Relaxed surfaces of IrLiNi16O18 (P312)

Miller indices refer to the conventional cell with roughly a = 5.1 Å, c = 14.5 Å. A slab's termination, or an adsorbate's site, needn't be the most stable one. Unless it was free, the lattice is the bulk crystal's, which may come from another functional.

A (11-24) slab with CO added as an adsorbate (1 C, 4 Ir, 4 Li, 64 Ni and 73 O atoms, net moment 16 μB), relaxed in r2SCAN+U with the first 36 atoms held:
146
Lattice="8.8847 0 0 0 17.7997 0 0 0 20.748" pbc="T T F"
Ir 4.449 1.494 5.926
O 2.969 2.946 5.896
Li 7.427 1.405 6.042
Ni 1.45 1.459 6.015
O 0.06 3.042 6.001
O 5.829 3.064 6.008
Ni 1.503 4.477 6.007
Ni 4.414 4.49 6.014
Ni 7.397 4.465 5.975
O 2.952 5.951 5.995
O 5.927 5.964 5.991
O 8.879 5.958 5.98
Ni 1.475 7.427 6.016
Ni 4.443 7.427 6.019
Ni 7.4 7.424 6.014
O 2.958 8.898 6
O 5.922 8.902 6.001
O 8.882 8.901 5.998
Ni 1.479 10.373 6.021
Ni 4.44 10.373 6.022
Ni 7.402 10.374 6.02
O -0.001 11.848 5.999
O 2.961 11.85 5.999
O 5.919 11.849 5.999
Ni 1.477 13.32 6.022
Ni 4.442 13.321 6.021
Ni 7.401 13.325 6.023
O 2.952 14.801 5.999
O 5.934 14.796 6.002
O 8.876 14.793 6.004
Ni 4.441 16.248 6.032
Ni 1.463 16.264 6.023
Ni 7.424 16.303 6.012
O 0.055 17.709 5.999
O 5.844 17.708 6.03
O 2.97 17.793 6.031
O 4.474 1.432 7.957
Li 2.946 2.971 8.037
O 7.424 4.445 8.007
O 1.434 1.446 8.076
O 7.408 1.484 8.127
Ir -0.001 2.965 8.066
Ni 5.918 2.975 8.052
O 1.422 4.486 8.07
O 4.47 4.506 8.077
Ni 2.961 5.952 8.06
Ni 5.926 5.957 8.061
Ni 8.872 5.954 8.07
O 1.472 7.423 8.085
O 4.441 7.436 8.073
O 7.407 7.418 8.089
Ni 2.958 8.901 8.073
Ni 5.922 8.904 8.072
Ni 8.884 8.906 8.067
O 1.481 10.382 8.08
O 4.44 10.38 8.083
O 7.402 10.383 8.076
Ni 2.961 11.857 8.07
Ni 5.921 11.857 8.07
Ni 8.883 11.857 8.071
O 1.478 13.334 8.081
O 4.441 13.335 8.079
O 7.403 13.333 8.083
Ni 2.958 14.809 8.074
Ni 5.924 14.81 8.07
Ni 8.883 14.81 8.072
O 1.491 16.287 8.088
O 4.432 16.288 8.095
O 7.399 16.288 8.076
Ni 2.961 17.773 8.077
Ni 5.931 17.755 8.062
Ni 8.877 17.761 8.052
O 2.975 5.912 10.115
Ni 1.487 1.438 10.179
Ni 4.43 1.431 10.205
Ni 7.402 1.445 10.18
O 0.034 2.876 10.162
O 2.985 2.946 10.248
O 5.851 2.895 10.178
Ni 1.467 4.434 10.182
Ir 4.441 4.425 10.175
Li 7.417 4.454 10.195
O 5.865 5.952 10.158
Ni 1.478 7.424 10.184
Ni 4.436 7.437 10.188
Ni 7.418 7.407 10.166
O 2.954 8.902 10.177
O 5.941 8.902 10.166
O 8.876 8.908 10.152
Ni 1.483 10.383 10.175
Ni 4.442 10.381 10.174
Ni 7.402 10.385 10.17
O 0 11.859 10.17
O 2.962 11.86 10.165
O 5.921 11.859 10.168
Ni 1.48 13.336 10.176
Ni 4.441 13.337 10.175
Ni 7.403 13.336 10.176
O 2.959 14.811 10.172
O 5.924 14.812 10.168
O 8.882 14.813 10.168
Ni 1.478 16.289 10.175
Ni 4.441 16.285 10.178
Ni 7.403 16.292 10.175
O 2.968 17.778 10.161
O 5.911 17.771 10.166
O 8.884 17.76 10.174
O 0.027 5.952 10.3
Ni 5.94 2.91 12.243
Ni 8.853 2.91 12.206
O 1.382 4.356 12.215
O 4.502 4.351 12.246
Ni 5.896 5.931 12.208
Li 3.038 5.981 12.187
O 7.435 7.39 12.214
O 1.401 7.485 12.215
O 4.506 7.485 12.247
Ni 2.991 8.897 12.237
Ni 5.907 8.936 12.226
Ni 0.004 8.963 12.205
O 1.496 10.397 12.245
O 4.437 10.401 12.243
O 7.396 10.392 12.249
Ni 0.002 11.877 12.226
Ni 2.961 11.872 12.224
Ni 5.921 11.877 12.225
O 1.478 13.346 12.248
O 4.443 13.346 12.248
O 7.404 13.345 12.248
Ni 2.96 14.821 12.228
Ni 5.922 14.822 12.227
Ni 8.883 14.824 12.226
O 1.48 16.295 12.247
O 4.44 16.294 12.249
O 7.401 16.298 12.247
Ni 0.001 17.77 12.229
Ni 2.956 17.769 12.234
Ni 5.918 17.766 12.231
O 1.484 1.44 12.258
O 4.435 1.435 12.268
O 7.394 1.448 12.251
Ni 2.957 2.924 12.278
O 7.418 4.462 12.255
Ir 0.023 5.917 12.451
C 0.055 5.922 14.249
O 0.081 5.926 15.404

A (11-24) slab with H2O added as an adsorbate (2 H, 4 Ir, 4 Li, 64 Ni and 73 O atoms, net moment 16 μB), relaxed in r2SCAN+U with the first 36 atoms held:
147
Lattice="8.8847 0 0 0 17.7997 0 0 0 20.748" pbc="T T F"
Ir 4.449 1.494 5.926
O 2.969 2.946 5.896
Li 7.427 1.405 6.042
Ni 1.45 1.459 6.015
O 0.06 3.042 6.001
O 5.829 3.064 6.008
Ni 1.503 4.477 6.007
Ni 4.414 4.49 6.014
Ni 7.397 4.465 5.975
O 2.952 5.951 5.995
O 5.927 5.964 5.991
O 8.879 5.958 5.98
Ni 1.475 7.427 6.016
Ni 4.443 7.427 6.019
Ni 7.4 7.424 6.014
O 2.958 8.898 6
O 5.922 8.902 6.001
O 8.882 8.901 5.998
Ni 1.479 10.373 6.021
Ni 4.44 10.373 6.022
Ni 7.402 10.374 6.02
O -0.001 11.848 5.999
O 2.961 11.85 5.999
O 5.919 11.849 5.999
Ni 1.477 13.32 6.022
Ni 4.442 13.321 6.021
Ni 7.401 13.325 6.023
O 2.952 14.801 5.999
O 5.934 14.796 6.002
O 8.876 14.793 6.004
Ni 4.441 16.248 6.032
Ni 1.463 16.264 6.023
Ni 7.424 16.303 6.012
O 0.055 17.709 5.999
O 5.844 17.708 6.03
O 2.97 17.793 6.031
O 4.475 1.433 7.954
Li 2.952 2.965 8.049
O 7.429 4.451 8.011
Ni 8.875 5.963 8.042
O 1.434 1.449 8.077
O 7.408 1.487 8.129
Ir 0 2.967 8.07
Ni 5.917 2.974 8.055
O 1.415 4.493 8.074
O 4.467 4.5 8.085
Ni 2.962 5.949 8.064
Ni 5.925 5.953 8.067
O 1.47 7.422 8.081
O 4.441 7.432 8.075
O 7.409 7.414 8.087
Ni 2.96 8.902 8.071
Ni 5.92 8.905 8.071
Ni 8.883 8.909 8.068
O 1.481 10.381 8.079
O 4.439 10.381 8.08
O 7.401 10.382 8.076
Ni 2.96 11.857 8.07
Ni 5.921 11.858 8.07
Ni 8.883 11.857 8.071
O 1.478 13.333 8.08
O 4.441 13.335 8.078
O 7.403 13.333 8.083
Ni 2.959 14.809 8.074
Ni 5.923 14.81 8.07
Ni 8.883 14.81 8.071
O 1.492 16.288 8.087
O 4.433 16.289 8.095
O 7.399 16.288 8.076
Ni 2.962 17.774 8.079
Ni 5.931 17.755 8.063
Ni 8.878 17.762 8.052
O 2.97 5.912 10.12
Ni 1.487 1.439 10.187
Ni 4.429 1.432 10.228
Ni 7.406 1.441 10.184
O 0.025 2.888 10.171
O 5.852 2.897 10.18
Ni 1.481 4.414 10.196
Ir 4.443 4.427 10.189
Li 7.4 4.431 10.199
O 5.877 5.948 10.169
Ni 1.487 7.441 10.181
Ni 4.436 7.434 10.193
Ni 7.402 7.424 10.168
O 2.956 8.906 10.17
O 5.932 8.907 10.159
O 8.874 8.906 10.151
Ni 1.481 10.384 10.176
Ni 4.44 10.383 10.174
Ni 7.4 10.385 10.172
O 2.961 11.859 10.164
O 5.92 11.859 10.166
O 8.883 11.857 10.168
Ni 1.479 13.334 10.176
Ni 4.441 13.335 10.175
Ni 7.403 13.335 10.176
O 2.96 14.809 10.17
O 5.924 14.81 10.167
O 8.883 14.81 10.166
Ni 1.479 16.286 10.174
Ni 4.442 16.283 10.178
Ni 7.403 16.289 10.174
O 2.972 17.777 10.162
O 5.912 17.771 10.166
O 8.883 17.756 10.168
O 2.989 2.938 10.271
O 0.03 5.965 10.287
O 1.474 1.406 12.248
Ni 5.968 2.92 12.23
Ni 8.869 2.9 12.234
O 1.377 4.347 12.227
Ni 5.897 5.943 12.229
Li 2.969 6.007 12.174
O 7.406 7.412 12.217
O 1.401 7.486 12.214
O 4.492 7.486 12.25
Ni 2.98 8.893 12.233
Ni 5.904 8.931 12.224
Ni 8.882 8.947 12.214
O 1.492 10.396 12.246
O 4.433 10.401 12.244
O 7.394 10.394 12.249
Ni 0 11.871 12.226
Ni 2.959 11.867 12.224
Ni 5.92 11.872 12.225
O 1.477 13.341 12.249
O 4.442 13.342 12.249
O 7.403 13.341 12.249
Ni 2.96 14.813 12.227
Ni 5.922 14.816 12.226
Ni 8.883 14.817 12.224
O 1.482 16.282 12.245
O 7.403 16.289 12.248
Ni 0.003 17.762 12.225
Ni 2.956 17.758 12.229
Ni 5.926 17.757 12.231
O 4.463 1.409 12.302
O 7.401 1.442 12.254
Ni 2.947 2.93 12.345
O 4.529 4.367 12.263
Ir 0.003 5.903 12.317
O 4.44 16.284 12.251
O 7.418 4.448 12.362
H 3.841 2.187 14.458
O 3.217 2.926 14.458
H 3.773 3.713 14.521

A (11-24) slab with H2O added as an adsorbate (2 H, 4 Ir, 4 Li, 64 Ni and 73 O atoms, net moment 16 μB), relaxed in r2SCAN+U with the first 36 atoms held:
147
Lattice="8.8847 0 0 0 17.7997 0 0 0 20.748" pbc="T T F"
Ir 4.449 1.494 5.926
O 2.969 2.946 5.896
Li 7.427 1.405 6.042
Ni 1.45 1.459 6.015
O 0.06 3.042 6.001
O 5.829 3.064 6.008
Ni 1.503 4.477 6.007
Ni 4.414 4.49 6.014
Ni 7.397 4.465 5.975
O 2.952 5.951 5.995
O 5.927 5.964 5.991
O 8.879 5.958 5.98
Ni 1.475 7.427 6.016
Ni 4.443 7.427 6.019
Ni 7.4 7.424 6.014
O 2.958 8.898 6
O 5.922 8.902 6.001
O 8.882 8.901 5.998
Ni 1.479 10.373 6.021
Ni 4.44 10.373 6.022
Ni 7.402 10.374 6.02
O -0.001 11.848 5.999
O 2.961 11.85 5.999
O 5.919 11.849 5.999
Ni 1.477 13.32 6.022
Ni 4.442 13.321 6.021
Ni 7.401 13.325 6.023
O 2.952 14.801 5.999
O 5.934 14.796 6.002
O 8.876 14.793 6.004
Ni 4.441 16.248 6.032
Ni 1.463 16.264 6.023
Ni 7.424 16.303 6.012
O 0.055 17.709 5.999
O 5.844 17.708 6.03
O 2.97 17.793 6.031
O 4.475 1.435 7.962
Li 2.946 2.98 8.043
O 7.417 4.441 8.004
O 1.432 1.449 8.079
O 7.405 1.488 8.133
Ir 0.001 2.966 8.07
Ni 5.915 2.974 8.055
O 1.43 4.478 8.065
O 4.476 4.505 8.085
Ni 2.961 5.949 8.063
Ni 5.925 5.96 8.063
Ni 8.882 5.961 8.06
O 1.481 7.431 8.069
O 4.443 7.428 8.079
O 7.399 7.419 8.083
Ni 2.959 8.903 8.07
Ni 5.921 8.905 8.073
Ni 8.881 8.907 8.067
O 1.479 10.383 8.078
O 4.439 10.382 8.08
O 7.399 10.384 8.075
Ni 2.958 11.856 8.07
Ni 5.92 11.857 8.07
Ni 8.881 11.856 8.071
O 1.477 13.335 8.08
O 4.44 13.336 8.078
O 7.402 13.334 8.082
Ni 2.958 14.807 8.073
Ni 5.923 14.809 8.069
Ni 8.882 14.809 8.071
O 1.491 16.289 8.087
O 4.433 16.29 8.095
O 7.399 16.29 8.076
Ni 2.961 17.772 8.076
Ni 5.932 17.755 8.063
Ni 8.876 17.762 8.052
Li 7.458 4.496 10.042
O 2.978 5.901 10.12
O 8.866 8.916 10.149
Ni 1.487 1.44 10.174
Ni 4.436 1.432 10.202
Ni 7.405 1.447 10.191
O 0.014 2.902 10.188
O 2.989 2.938 10.247
O 5.877 2.908 10.209
Ni 1.466 4.438 10.2
Ir 4.449 4.423 10.188
O 5.891 5.924 10.202
O 0.04 5.969 10.188
Ni 1.472 7.432 10.163
Ni 4.43 7.432 10.19
Ni 7.415 7.411 10.169
O 2.953 8.904 10.17
O 5.926 8.901 10.163
Ni 1.475 10.38 10.175
Ni 4.436 10.38 10.174
Ni 7.396 10.382 10.172
O 2.957 11.859 10.164
O 5.916 11.86 10.167
O 8.88 11.859 10.168
Ni 1.477 13.332 10.175
Ni 4.438 13.333 10.175
Ni 7.4 13.333 10.175
O 2.958 14.81 10.17
O 5.923 14.812 10.167
O 8.881 14.812 10.166
Ni 1.478 16.286 10.173
Ni 4.441 16.281 10.176
Ni 7.403 16.288 10.173
O 0.001 17.763 10.173
O 2.969 17.779 10.157
O 5.913 17.772 10.168
Ni 0.035 2.849 12.248
Li 2.922 6 12.195
Ni 5.834 6.013 12.249
O 7.387 7.394 12.214
O 1.37 7.465 12.182
O 4.468 7.501 12.245
Ni 2.962 8.898 12.229
Ni 5.9 8.94 12.227
Ni 8.867 8.932 12.218
O 1.485 10.388 12.243
O 4.425 10.402 12.243
O 7.389 10.394 12.247
Ni 2.953 11.864 12.225
Ni 5.915 11.87 12.225
Ni 8.88 11.863 12.226
O 1.474 13.339 12.247
O 4.439 13.343 12.247
O 7.401 13.34 12.247
Ni 2.958 14.809 12.227
Ni 5.921 14.81 12.225
Ni 8.882 14.809 12.224
O 1.482 16.284 12.245
O 4.441 16.287 12.248
O 7.402 16.287 12.246
Ni 0.003 17.746 12.227
Ni 5.922 17.748 12.231
Ni 2.961 17.754 12.229
O 1.497 1.415 12.252
O 4.433 1.422 12.267
O 7.405 1.433 12.267
Ni 2.958 2.935 12.276
Ni 5.907 2.861 12.267
O 1.39 4.319 12.259
O 4.52 4.355 12.259
Ir 0.006 5.905 12.356
O 7.391 4.373 12.659
H 7.548 4.533 13.629
O 8.67 5.757 14.342
H 0.593 5.381 14.709

A (11-24) slab with H2O added as an adsorbate (2 H, 4 Ir, 4 Li, 64 Ni and 73 O atoms, net moment 16 μB), relaxed in r2SCAN+U with the first 36 atoms held:
147
Lattice="8.8847 0 0 0 17.7997 0 0 0 20.748" pbc="T T F"
Ir 4.449 1.494 5.926
O 2.969 2.946 5.896
Li 7.427 1.405 6.042
Ni 1.45 1.459 6.015
O 0.06 3.042 6.001
O 5.829 3.064 6.008
Ni 1.503 4.477 6.007
Ni 4.414 4.49 6.014
Ni 7.397 4.465 5.975
O 2.952 5.951 5.995
O 5.927 5.964 5.991
O 8.879 5.958 5.98
Ni 1.475 7.427 6.016
Ni 4.443 7.427 6.019
Ni 7.4 7.424 6.014
O 2.958 8.898 6
O 5.922 8.902 6.001
O 8.882 8.901 5.998
Ni 1.479 10.373 6.021
Ni 4.44 10.373 6.022
Ni 7.402 10.374 6.02
O -0.001 11.848 5.999
O 2.961 11.85 5.999
O 5.919 11.849 5.999
Ni 1.477 13.32 6.022
Ni 4.442 13.321 6.021
Ni 7.401 13.325 6.023
O 2.952 14.801 5.999
O 5.934 14.796 6.002
O 8.876 14.793 6.004
Ni 4.441 16.248 6.032
Ni 1.463 16.264 6.023
Ni 7.424 16.303 6.012
O 0.055 17.709 5.999
O 5.844 17.708 6.03
O 2.97 17.793 6.031
O 4.474 1.433 7.957
Li 2.946 2.973 8.041
O 7.425 4.448 8.009
O 1.432 1.448 8.078
O 7.408 1.486 8.129
Ni 5.918 2.975 8.053
Ir 8.884 2.967 8.07
O 1.42 4.488 8.076
O 4.472 4.505 8.079
Ni 2.96 5.949 8.063
Ni 5.927 5.955 8.064
Ni 8.875 5.959 8.056
O 1.474 7.425 8.076
O 4.442 7.43 8.076
O 7.406 7.417 8.085
Ni 2.961 8.902 8.07
Ni 5.921 8.905 8.071
Ni 8.883 8.908 8.067
O 1.481 10.382 8.079
O 4.44 10.382 8.08
O 7.401 10.384 8.075
Ni 2.96 11.857 8.07
Ni 5.921 11.857 8.07
Ni 8.883 11.856 8.071
O 1.478 13.334 8.081
O 4.441 13.336 8.079
O 7.403 13.334 8.083
Ni 2.958 14.808 8.074
Ni 5.923 14.809 8.069
Ni 8.883 14.81 8.071
O 1.491 16.288 8.087
O 4.432 16.289 8.095
O 7.399 16.289 8.076
Ni 2.96 17.773 8.077
Ni 5.931 17.754 8.061
Ni 8.877 17.761 8.051
O 2.971 5.902 10.121
O 8.873 8.915 10.148
Ni 1.483 1.439 10.179
Ni 4.431 1.43 10.204
Ni 7.402 1.443 10.182
O 0.025 2.899 10.178
O 2.981 2.943 10.242
O 5.858 2.896 10.179
Ni 1.469 4.431 10.204
Ir 4.442 4.423 10.179
Li 7.416 4.455 10.185
O 5.881 5.933 10.178
Ni 1.486 7.442 10.173
Ni 4.438 7.431 10.191
Ni 7.41 7.42 10.164
O 2.962 8.906 10.168
O 5.932 8.904 10.159
Ni 1.481 10.383 10.175
Ni 4.441 10.382 10.174
Ni 7.4 10.384 10.171
O 2.961 11.86 10.164
O 5.92 11.86 10.167
O 8.883 11.86 10.168
Ni 1.479 13.334 10.176
Ni 4.44 13.335 10.175
Ni 7.402 13.334 10.176
O 2.958 14.81 10.171
O 5.923 14.812 10.167
O 8.882 14.812 10.166
Ni 1.477 16.287 10.174
Ni 4.44 16.282 10.177
Ni 7.402 16.289 10.174
O 2.966 17.779 10.159
O 5.911 17.77 10.165
O 8.883 17.761 10.172
O 0.044 5.982 10.262
Ni 5.941 2.91 12.24
Ni 8.858 2.878 12.231
O 4.5 4.352 12.25
Ni 5.884 5.943 12.233
Li 2.987 6.02 12.177
O 7.408 7.396 12.207
O 1.403 7.483 12.201
O 4.495 7.482 12.246
Ni 2.978 8.892 12.229
Ni 5.907 8.928 12.222
Ni 8.883 8.937 12.211
O 1.492 10.395 12.243
O 4.434 10.398 12.244
O 7.394 10.389 12.248
Ni 0 11.867 12.225
Ni 2.959 11.865 12.224
Ni 5.92 11.87 12.225
O 1.477 13.342 12.249
O 4.441 13.343 12.248
O 7.403 13.341 12.249
Ni 2.959 14.814 12.227
Ni 5.921 14.815 12.225
Ni 8.882 14.815 12.224
O 1.48 16.287 12.246
O 4.439 16.29 12.249
O 7.4 16.29 12.247
Ni 0 17.755 12.226
Ni 2.957 17.763 12.23
Ni 5.916 17.76 12.229
O 1.484 1.422 12.257
O 4.435 1.431 12.267
O 7.394 1.431 12.254
Ni 2.956 2.924 12.271
O 1.378 4.312 12.288
Ir 0.005 5.894 12.325
O 7.395 4.419 12.47
H 8.011 4.903 14.229
O 8.73 5.559 14.412
H 0.63 5.022 14.598

A (11-24) slab (4 Ir, 4 Li, 64 Ni and 72 O atoms, net moment 16 μB), relaxed in r2SCAN+U with the first 36 atoms held:
144
Lattice="8.8847 0 0 0 17.7997 0 0 0 20.748" pbc="T T F"
Ir 4.449 1.494 5.926
O 2.969 2.946 5.896
Li 7.427 1.405 6.042
Ni 1.45 1.459 6.015
O 0.06 3.042 6.001
O 5.829 3.064 6.008
Ni 1.503 4.477 6.007
Ni 4.414 4.49 6.014
Ni 7.397 4.465 5.975
O 2.952 5.951 5.995
O 5.927 5.964 5.991
O 8.879 5.958 5.98
Ni 1.475 7.427 6.016
Ni 4.443 7.427 6.019
Ni 7.4 7.424 6.014
O 2.958 8.898 6
O 5.922 8.902 6.001
O 8.882 8.901 5.998
Ni 1.479 10.373 6.021
Ni 4.44 10.373 6.022
Ni 7.402 10.374 6.02
O -0.001 11.848 5.999
O 2.961 11.85 5.999
O 5.919 11.849 5.999
Ni 1.477 13.32 6.022
Ni 4.442 13.321 6.021
Ni 7.401 13.325 6.023
O 2.952 14.801 5.999
O 5.934 14.796 6.002
O 8.876 14.793 6.004
Ni 4.441 16.248 6.032
Ni 1.463 16.264 6.023
Ni 7.424 16.303 6.012
O 0.055 17.709 5.999
O 5.844 17.708 6.03
O 2.97 17.793 6.031
O 4.475 1.433 7.955
Li 2.95 2.965 8.041
O 7.43 4.453 8.01
Ni 8.875 5.963 8.041
O 1.432 1.448 8.076
O 7.409 1.485 8.129
Ir -0.001 2.967 8.069
Ni 5.919 2.974 8.053
O 1.413 4.494 8.073
O 4.471 4.505 8.077
Ni 2.961 5.95 8.063
Ni 5.926 5.955 8.066
O 1.47 7.422 8.082
O 4.441 7.433 8.075
O 7.41 7.414 8.088
Ni 2.96 8.902 8.072
Ni 5.92 8.905 8.072
Ni 8.883 8.909 8.069
O 1.481 10.381 8.08
O 4.44 10.38 8.081
O 7.401 10.382 8.076
Ni 2.96 11.857 8.071
Ni 5.921 11.857 8.071
Ni 8.883 11.857 8.071
O 1.478 13.333 8.081
O 4.441 13.335 8.079
O 7.403 13.333 8.083
Ni 2.958 14.808 8.074
Ni 5.923 14.81 8.07
Ni 8.883 14.81 8.072
O 1.491 16.287 8.088
O 4.432 16.289 8.095
O 7.399 16.288 8.076
Ni 2.96 17.772 8.078
Ni 5.931 17.754 8.062
Ni 8.877 17.761 8.052
O 2.967 5.907 10.119
Ni 1.483 1.437 10.182
Ni 4.432 1.429 10.206
Ni 7.404 1.443 10.184
O 0.028 2.888 10.171
O 2.988 2.94 10.238
O 5.855 2.898 10.174
Ni 1.476 4.418 10.195
Ir 4.441 4.425 10.178
Li 7.393 4.428 10.207
O 5.874 5.944 10.171
Ni 1.489 7.438 10.185
Ni 4.435 7.431 10.196
Ni 7.403 7.42 10.17
O 2.957 8.904 10.171
O 5.934 8.904 10.16
O 8.874 8.904 10.152
Ni 1.481 10.383 10.178
Ni 4.441 10.382 10.176
Ni 7.401 10.384 10.173
O 2.961 11.859 10.165
O 5.92 11.859 10.167
O 8.883 11.857 10.169
Ni 1.479 13.335 10.177
Ni 4.44 13.336 10.176
Ni 7.402 13.335 10.177
O 2.959 14.81 10.171
O 5.923 14.812 10.168
O 8.882 14.812 10.167
Ni 1.478 16.288 10.176
Ni 4.441 16.283 10.179
Ni 7.402 16.29 10.175
O 2.967 17.778 10.159
O 5.912 17.771 10.165
O 8.884 17.76 10.172
O 0.033 5.96 10.292
Ni 5.946 2.915 12.241
Ni 8.856 2.903 12.233
O 1.387 4.329 12.24
O 4.503 4.35 12.246
Ni 5.892 5.933 12.232
Li 2.984 5.985 12.205
O 7.412 7.399 12.217
O 1.401 7.484 12.218
O 4.497 7.483 12.248
Ni 2.981 8.889 12.236
Ni 5.905 8.928 12.225
Ni 8.883 8.945 12.215
O 1.492 10.396 12.245
O 4.434 10.399 12.243
O 7.394 10.391 12.248
Ni 0 11.871 12.227
Ni 2.959 11.867 12.225
Ni 5.919 11.872 12.225
O 1.477 13.344 12.248
O 4.442 13.345 12.248
O 7.403 13.343 12.248
Ni 2.959 14.818 12.228
Ni 5.921 14.819 12.226
Ni 8.882 14.82 12.225
O 1.48 16.29 12.246
O 4.44 16.292 12.249
O 7.401 16.294 12.247
Ni 0.001 17.766 12.229
Ni 2.958 17.768 12.233
Ni 5.918 17.766 12.231
O 1.485 1.429 12.256
O 4.437 1.434 12.267
O 7.394 1.441 12.252
Ni 2.954 2.928 12.273
Ir 0.007 5.899 12.322
O 7.411 4.447 12.353
